Relaxed structures from a DFT study of interstitial F in amorphous In-Ga-Zn oxide (In:Ga:Zn = 3:1:2)

They can include metastable forms and reference structures, such as a clean host or a free molecule. Learned potentials proposed many of the starting structures, and made any amorphous part.

A periodic cell (FGa12In36O96Zn24, charge -1), relaxed in r2SCAN:
169
Lattice="13.0138 0 0 0 13.0138 0 0 0 13.0138" pbc="T T T"
O 2.111 0.762 0.108
O 12.193 2.847 0.065
O 3.292 3.169 0.253
In 5.348 4.271 0.346
In 8.582 4.462 0.272
O 10.807 0.135 0.418
O 4.575 9.653 0.516
O 7.638 12.979 0.461
O 1.907 8.138 0.599
O 4.617 12.911 0.594
In 1.311 10.041 0.969
Zn 10.716 9.333 1.133
O 7.044 3.216 1.215
In 1.075 6.407 1.32
O 9.513 10.825 1.311
Zn 12.146 11.993 1.279
Ga 9.274 12.668 1.29
O 12.399 5.151 1.415
Zn 10.787 6.222 1.543
O 7.388 8.309 1.638
O 4.637 7.146 1.721
Zn 2.813 12.92 1.672
Ga 12.334 3.333 1.841
Zn 6.169 12.811 1.858
O 12.4 10.03 2.074
In 2.682 3.242 2.219
O 9.128 5.322 2.197
In 5.44 9.013 2.208
O 2.478 11.144 2.284
O 4.671 4.114 2.428
Zn 8.179 10.067 2.366
O 2.419 5.328 2.491
O 10.372 7.871 2.46
O 6.423 10.986 2.581
O 0.764 2.717 2.722
O 10.83 2.88 2.767
O 12.612 12.882 2.911
O 9.231 0.288 3.013
O 3.094 1.281 2.99
Ga 4.608 5.919 3.071
O 0.413 7.14 3.182
In 8.309 7.16 3.185
In 6.396 3.313 3.292
O 6.21 1.027 3.377
O 6.455 5.706 3.57
In 11.049 1.033 3.714
In 12.071 8.574 3.668
Zn 1.154 1.107 3.865
In 9.727 4.221 3.961
O 4.569 9.355 4.051
O 8.14 9.251 4.15
In 2.872 10.761 4.304
Zn 12.822 11.502 4.343
O 8.055 3.078 4.43
In 1.693 6.065 4.386
O 0.709 9.732 4.539
In 4.413 0.953 4.633
O 3.76 6.451 4.637
In 7.997 0.886 4.698
In 6.258 10.716 4.694
O 8.906 6.03 4.858
O 1.542 12.312 4.936
O 12.606 1.513 5.138
O 11.443 4.849 5.077
O 4.514 11.95 5.11
O 5.049 2.918 5.156
O 11.085 11.657 5.226
O 1.52 4.301 5.393
Zn 7.032 5.673 5.441
O 10.874 8.448 5.391
O 7.966 11.768 5.353
In 9.575 10.18 5.497
O 2.59 1.64 5.646
O 9.864 1.55 5.596
Zn 3.222 3.504 5.774
In 4.481 8.067 5.808
O 6.517 7.471 5.926
In 12.683 3.411 5.983
O 1.208 7.257 6.127
In 10.43 6.462 6.209
Ga 1.142 9.107 6.206
O 2.919 9.672 6.252
Ga 1.738 0.284 6.538
O 6.821 0.883 6.485
O 5.75 9.866 6.592
In 11.205 0.273 6.652
O 6.732 4.633 7.024
In 5.975 2.644 7.147
Ga 7.142 8.626 7.18
Zn 9.678 2.658 7.299
O 9.927 4.632 7.422
O 8.55 9.883 7.367
O 0.119 12.881 7.367
O 3.874 4.075 7.5
Ga 0.597 6.283 7.527
In 4.202 11.045 7.499
In 7.611 12.096 7.465
F 8.709 7.099 7.565
O 0.076 9.646 7.551
O 11.613 2.168 7.742
O 4.374 7.196 7.704
O 3.023 12.703 7.708
O 0.179 4.494 7.78
O 11.844 6.796 7.791
O 9.579 12.637 7.82
Zn 5.133 5.501 7.878
O 1.495 2.099 8.504
In 8.106 4.993 8.633
O 8.223 2.799 8.67
In 2.164 4.108 8.678
Zn 12.131 8.476 8.713
In 0.138 11.368 8.686
O 5.914 11.713 8.659
O 5.061 1.848 8.853
Zn 3.137 1.161 9.049
In 11.297 4.958 9.044
O 1.75 6.301 8.98
O 6.897 8.521 9.018
Zn 3.322 7.603 9.138
Ga 12.785 2.003 9.218
O 3.748 9.733 9.226
O 6.093 4.964 9.621
In 8.755 9.251 9.662
Zn 9.944 12.284 9.68
Zn 5.526 0.179 9.948
O 10.701 8.692 9.892
O 1.729 11.465 9.879
O 9.488 5.559 10.016
O 11.575 11.333 9.958
Zn 5.08 3.293 10.185
In 5.643 9.683 10.155
O 10.108 1.076 10.312
Ga 8.53 1.998 10.301
O 12.084 3.415 10.282
O 0.52 8.99 10.31
O 3.151 3.603 10.381
O 8.521 11.163 10.361
Ga 2.291 9.809 10.54
O 12.958 0.806 10.643
O 12.156 6.222 10.607
O 3.637 0.506 10.848
O 7.204 0.786 10.774
Zn 0.961 7.04 10.836
O 2.807 7.984 10.949
Zn 5.866 6.175 11.051
In 10.266 7.083 11.319
In 11.946 9.913 11.377
O 5.693 11.322 11.42
In 1.472 12.648 11.55
O 5.651 8.041 11.553
O 8.577 8.256 11.553
Zn 7.53 12.062 11.693
In 11.34 1.433 11.886
Zn 2.684 4.534 11.942
O 5.42 2.534 12.019
O 8.734 2.807 11.985
In 12.256 4.671 12.08
O 4.254 5.685 12.233
O 2.658 10.784 12.185
O 1.161 5.614 12.318
Ga 3.784 1.501 12.439
Zn 7.147 1.788 12.718
O 10.345 5.509 12.743
O 6.974 5.673 12.698
O 11.446 8.404 12.664
O 0.063 11.267 12.699
Ga 4.394 11.267 12.723
In 3.865 7.734 12.795
Zn 7.26 7.711 12.787

A periodic cell (FGa12In36O96Zn24, charge -1), relaxed in HSE06:
169
Lattice="13.0138 0 0 0 13.0138 0 0 0 13.0138" pbc="T T T"
O 12.129 2.878 0.045
O 2.135 0.735 0.076
O 3.295 3.143 0.261
In 8.569 4.468 0.281
O 10.817 0.121 0.441
In 5.336 4.246 0.362
O 4.564 9.638 0.523
O 7.648 12.986 0.467
O 1.892 8.126 0.603
O 4.628 12.887 0.585
In 1.315 10.03 0.975
Zn 10.722 9.331 1.145
O 7.029 3.225 1.226
In 1.066 6.397 1.321
Zn 12.135 11.959 1.308
Ga 9.275 12.668 1.302
O 12.388 5.16 1.402
O 9.527 10.833 1.357
Zn 10.773 6.222 1.526
O 4.632 7.157 1.741
O 7.381 8.302 1.66
Zn 2.833 12.912 1.658
Ga 12.322 3.346 1.819
Zn 6.179 12.806 1.86
O 12.416 10.004 2.079
In 2.673 3.243 2.213
O 9.122 5.327 2.195
In 5.436 9.017 2.211
O 2.47 11.137 2.284
O 4.664 4.119 2.44
Zn 8.174 10.064 2.379
O 2.399 5.314 2.473
O 10.382 7.867 2.463
O 0.756 2.681 2.643
O 6.422 10.978 2.587
O 10.84 2.9 2.776
O 12.577 12.87 2.938
O 9.243 0.31 3.014
O 3.078 1.286 2.978
Ga 4.634 5.924 3.08
O 0.42 7.127 3.185
In 8.331 7.173 3.192
In 6.394 3.319 3.295
O 6.208 1.038 3.373
O 6.458 5.695 3.589
In 11.05 1.065 3.717
In 12.082 8.553 3.673
Zn 1.132 1.101 3.842
In 9.717 4.23 3.951
O 4.581 9.364 4.052
O 8.161 9.243 4.158
In 2.883 10.764 4.299
O 8.063 3.075 4.403
In 1.713 6.062 4.372
Zn 12.809 11.495 4.37
In 4.401 0.963 4.6
O 3.761 6.478 4.62
O 0.697 9.721 4.551
In 8.008 0.897 4.682
In 6.246 10.737 4.694
O 8.909 6.036 4.85
O 1.547 12.3 4.91
O 12.61 1.532 5.128
O 11.414 4.838 5.085
O 4.515 11.971 5.061
O 5.042 2.906 5.159
O 1.51 4.268 5.296
O 11.081 11.62 5.279
O 7.953 11.774 5.338
O 10.874 8.427 5.379
Zn 7.043 5.704 5.461
In 9.574 10.159 5.502
O 9.878 1.538 5.59
O 2.605 1.615 5.654
Zn 3.195 3.483 5.792
In 4.487 8.076 5.81
In 12.688 3.423 5.954
O 6.511 7.492 5.95
O 1.226 7.24 6.119
In 10.421 6.454 6.209
Ga 1.162 9.09 6.198
O 2.93 9.677 6.239
Ga 1.749 0.248 6.51
O 6.884 0.927 6.479
O 5.741 9.885 6.584
In 11.205 0.265 6.653
O 6.73 4.629 7.033
In 5.981 2.649 7.111
Ga 7.14 8.661 7.188
Zn 9.702 2.649 7.319
O 0.127 12.842 7.326
O 9.93 4.634 7.431
O 8.55 9.904 7.357
In 7.629 12.132 7.433
O 3.815 4.128 7.49
Ga 0.597 6.284 7.516
In 4.224 11.036 7.532
F 8.707 7.107 7.552
O 0.131 9.607 7.576
O 11.623 2.138 7.75
O 0.203 4.493 7.733
O 4.374 7.212 7.705
O 3.01 12.664 7.7
O 11.847 6.789 7.779
O 9.579 12.665 7.837
Zn 5.121 5.502 7.884
O 1.492 2.104 8.533
In 8.106 4.969 8.642
O 5.938 11.78 8.611
O 8.26 2.805 8.701
In 2.143 4.109 8.694
Zn 12.114 8.469 8.712
In 0.173 11.351 8.655
O 5.051 1.888 8.805
Zn 3.132 1.144 9.026
In 11.29 4.986 9.037
O 1.721 6.306 8.984
O 6.902 8.583 9.025
Zn 3.282 7.597 9.12
Ga 12.782 2.02 9.233
O 3.753 9.738 9.24
O 6.092 4.969 9.62
In 8.743 9.289 9.692
Zn 9.983 12.301 9.685
Zn 5.549 0.226 9.897
O 10.682 8.713 9.879
O 11.626 11.344 9.934
O 1.719 11.457 9.894
O 9.485 5.578 9.996
Zn 5.061 3.297 10.174
O 12.117 3.469 10.246
In 5.601 9.599 10.213
Ga 8.545 2.003 10.327
O 0.525 8.985 10.335
O 10.121 1.086 10.366
O 3.144 3.643 10.382
O 8.621 11.168 10.449
O 12.132 6.244 10.607
Ga 2.286 9.803 10.557
O 12.971 0.836 10.673
O 3.677 0.514 10.818
O 7.208 0.793 10.773
Zn 0.954 7.041 10.847
O 2.822 7.986 10.954
Zn 5.858 6.128 11.089
In 10.248 7.099 11.304
In 11.947 9.927 11.357
O 5.711 11.255 11.423
O 8.548 8.235 11.538
O 5.637 7.998 11.583
In 1.454 12.626 11.554
Zn 7.514 12.065 11.681
In 11.367 1.39 11.921
O 5.413 2.538 12.017
O 8.695 2.835 11.993
Zn 2.675 4.524 11.97
In 12.227 4.688 12.06
O 2.665 10.778 12.186
O 1.137 5.604 12.318
O 4.244 5.67 12.28
Ga 3.79 1.489 12.415
O 11.4 8.446 12.633
Zn 7.142 1.794 12.722
O 10.321 5.525 12.728
O 6.961 5.66 12.724
Ga 4.403 11.248 12.716
O 0.069 11.253 12.712
In 3.852 7.717 12.817
Zn 7.26 7.693 12.805

A periodic cell (Ga12In36O96Zn24), relaxed in r2SCAN:
168
Lattice="13.0138 0 0 0 13.0138 0 0 0 13.0138" pbc="T T T"
O 12.212 2.83 0.043
O 2.093 0.766 0.097
O 3.314 3.17 0.34
In 8.539 4.441 0.257
O 10.765 0.138 0.409
In 5.312 4.284 0.379
O 7.589 12.959 0.447
O 4.582 9.652 0.47
O 1.882 8.136 0.573
O 4.597 12.895 0.58
In 1.291 10.038 0.969
Zn 10.685 9.315 1.111
O 6.968 3.14 1.22
In 1.056 6.401 1.306
Zn 12.108 11.982 1.262
Ga 9.232 12.664 1.276
O 12.376 5.137 1.413
O 9.512 10.83 1.355
Zn 10.743 6.195 1.523
O 7.347 8.328 1.621
O 4.573 7.138 1.71
Zn 2.792 12.943 1.674
Ga 12.355 3.313 1.82
Zn 6.127 12.717 1.843
O 12.378 10.028 2.074
O 9.053 5.301 2.152
In 5.392 8.995 2.188
In 2.708 3.251 2.308
O 2.477 11.149 2.274
O 10.333 7.852 2.438
Zn 8.153 10.042 2.353
O 4.75 4.214 2.54
O 2.377 5.309 2.499
O 6.386 10.934 2.619
O 0.773 2.669 2.705
O 10.821 2.86 2.714
O 12.605 12.876 2.886
O 9.17 0.326 2.992
O 3.167 1.267 3.017
Ga 4.617 6.012 3.146
In 6.279 2.99 3.242
O 0.389 7.141 3.163
In 8.266 7.184 3.17
O 6.187 0.859 3.445
In 12.03 8.553 3.647
In 11.028 1.014 3.663
Zn 1.139 1.105 3.892
In 9.739 4.198 3.9
O 6.339 6.308 3.881
O 4.495 9.31 4.041
O 8.12 9.224 4.172
In 2.828 10.712 4.29
Zn 12.798 11.488 4.306
In 1.589 6.005 4.382
O 7.89 3.289 4.459
O 0.692 9.72 4.532
In 7.992 0.789 4.744
O 3.65 6.421 4.68
In 6.299 10.564 4.721
In 4.357 0.82 4.751
O 8.905 5.981 4.753
O 1.533 12.277 4.941
O 12.546 1.502 5.127
O 11.398 4.853 5.079
O 5.016 2.779 5.204
O 11.048 11.697 5.172
Zn 7.164 5.217 5.26
O 4.541 11.8 5.281
O 1.473 4.228 5.36
O 10.844 8.455 5.377
O 7.946 11.704 5.386
O 9.796 1.622 5.529
In 9.584 10.181 5.508
O 2.508 1.591 5.62
Zn 3.179 3.432 5.804
In 4.325 8.027 5.793
In 12.615 3.417 5.987
O 1.179 7.254 6.125
In 10.263 6.494 6.236
Ga 1.072 9.102 6.21
O 2.887 9.636 6.277
O 5.937 9.312 6.423
O 6.85 0.813 6.524
Ga 1.668 0.26 6.559
In 11.182 0.322 6.588
O 6.623 4.59 6.957
In 6.058 2.575 7.2
O 8.292 6.981 7.243
Zn 9.616 2.675 7.306
Ga 7.368 8.546 7.35
O 9.874 4.641 7.418
O 8.634 9.953 7.436
O 0.054 12.871 7.371
O 3.733 4.071 7.514
Ga 0.519 6.301 7.522
O 0.013 9.664 7.546
In 4.13 11.043 7.458
In 7.667 12.044 7.53
O 11.559 2.192 7.713
O 4.537 7.195 7.68
O 2.982 12.721 7.708
O 0.121 4.516 7.785
O 11.765 6.815 7.775
O 9.593 12.733 7.807
Zn 5.045 5.401 7.86
O 1.426 2.096 8.486
In 8.033 5.163 8.524
O 5.859 11.614 8.544
O 8.118 2.848 8.622
In 2.064 4.114 8.718
Zn 12.073 8.481 8.705
In 0.06 11.376 8.71
O 5.01 1.824 8.839
O 1.736 6.338 8.933
Zn 3.076 1.189 9.049
In 11.227 4.971 9.045
Zn 3.326 7.585 9.05
Ga 12.72 1.998 9.202
O 6.982 8.586 9.156
O 3.712 9.698 9.154
O 6.038 4.953 9.59
Zn 9.974 12.379 9.666
Zn 5.459 0.129 9.898
O 10.689 8.682 9.937
In 8.78 9.364 9.861
O 1.69 11.448 9.855
O 9.418 5.643 9.974
O 11.504 11.299 9.99
Zn 5.023 3.284 10.169
In 5.57 9.65 10.152
O 10.055 1.165 10.299
Ga 8.446 2.05 10.259
O 12.04 3.416 10.265
O 0.501 8.97 10.293
O 8.455 11.319 10.27
O 3.079 3.564 10.401
Ga 2.258 9.788 10.506
O 12.899 0.772 10.611
O 12.139 6.211 10.592
O 7.125 0.814 10.717
O 3.583 0.503 10.838
Zn 0.956 7.027 10.812
O 2.817 7.975 10.894
Zn 5.824 6.134 11.044
In 10.252 7.073 11.339
O 5.63 11.348 11.345
In 11.964 9.884 11.404
O 5.634 8.008 11.544
In 1.458 12.649 11.528
O 8.646 8.355 11.723
Zn 7.463 12.114 11.663
In 11.31 1.436 11.877
O 5.361 2.55 12.003
O 8.633 2.816 11.963
Zn 2.662 4.495 11.983
In 12.245 4.662 12.066
O 4.22 5.668 12.231
O 2.63 10.767 12.154
O 1.147 5.607 12.305
Ga 3.755 1.509 12.434
Zn 7.071 1.773 12.682
O 10.322 5.47 12.72
O 6.934 5.662 12.71
O 11.484 8.365 12.691
O 0.051 11.269 12.697
Ga 4.355 11.267 12.688
In 3.832 7.726 12.767
Zn 7.226 7.703 12.782
